Relaxed structures: Mg2CdP2

In Mg2CdP2, every Mg atom was replaced by Ca or Sr. Each began in the structure of Mg2CdP2, and the atoms and the lattice relaxed within its symmetry.

Mg2CdP2 (P3m1), relaxed in PBEsol (VASP):
{"group": "P3m1", "cell": {"a": 4.142, "c": 6.589}, "sites": [["Cd", "1a", 0, 0, 0.7236], ["Mg", "1b", "1/3", "2/3", 0.9992], ["Mg", "1c", "2/3", "1/3", 0.3553], ["P", "1a", 0, 0, 0.1325], ["P", "1b", "1/3", "2/3", 0.5801]]}

Mg2CdP2 (P3m1), relaxed in SCAN (GPAW):
{"group": "P3m1", "cell": {"a": 4.148, "c": 6.645}, "sites": [["Cd", "1a", 0, 0, 0.7236], ["Mg", "1b", "1/3", "2/3", 0.9989], ["Mg", "1c", "2/3", "1/3", 0.3555], ["P", "1a", 0, 0, 0.1292], ["P", "1b", "1/3", "2/3", 0.5834]]}

Ca2CdP2 (P3m1), relaxed in PBEsol (VASP):
{"group": "P3m1", "cell": {"a": 4.418, "c": 6.933}, "sites": [["Ca", "1b", "1/3", "2/3", 0.9964], ["Ca", "1c", "2/3", "1/3", 0.3651], ["Cd", "1a", 0, 0, 0.7155], ["P", "1a", 0, 0, 0.1246], ["P", "1b", "1/3", "2/3", 0.589]]}

Ca2CdP2 (P3m1), relaxed in SCAN (GPAW):
{"group": "P3m1", "cell": {"a": 4.436, "c": 7.084}, "sites": [["Ca", "1b", "1/3", "2/3", 0.9942], ["Ca", "1c", "2/3", "1/3", 0.3636], ["Cd", "1a", 0, 0, 0.7155], ["P", "1a", 0, 0, 0.124], ["P", "1b", "1/3", "2/3", 0.5933]]}

Sr2CdP2 (P3m1), relaxed in PBEsol (VASP):
{"group": "P3m1", "cell": {"a": 4.437, "c": 8.158}, "sites": [["Cd", "1a", 0, 0, 0.6703], ["P", "1a", 0, 0, 0.1569], ["P", "1b", "1/3", "2/3", 0.6131], ["Sr", "1b", "1/3", "2/3", 0.9901], ["Sr", "1c", "2/3", "1/3", 0.3602]]}
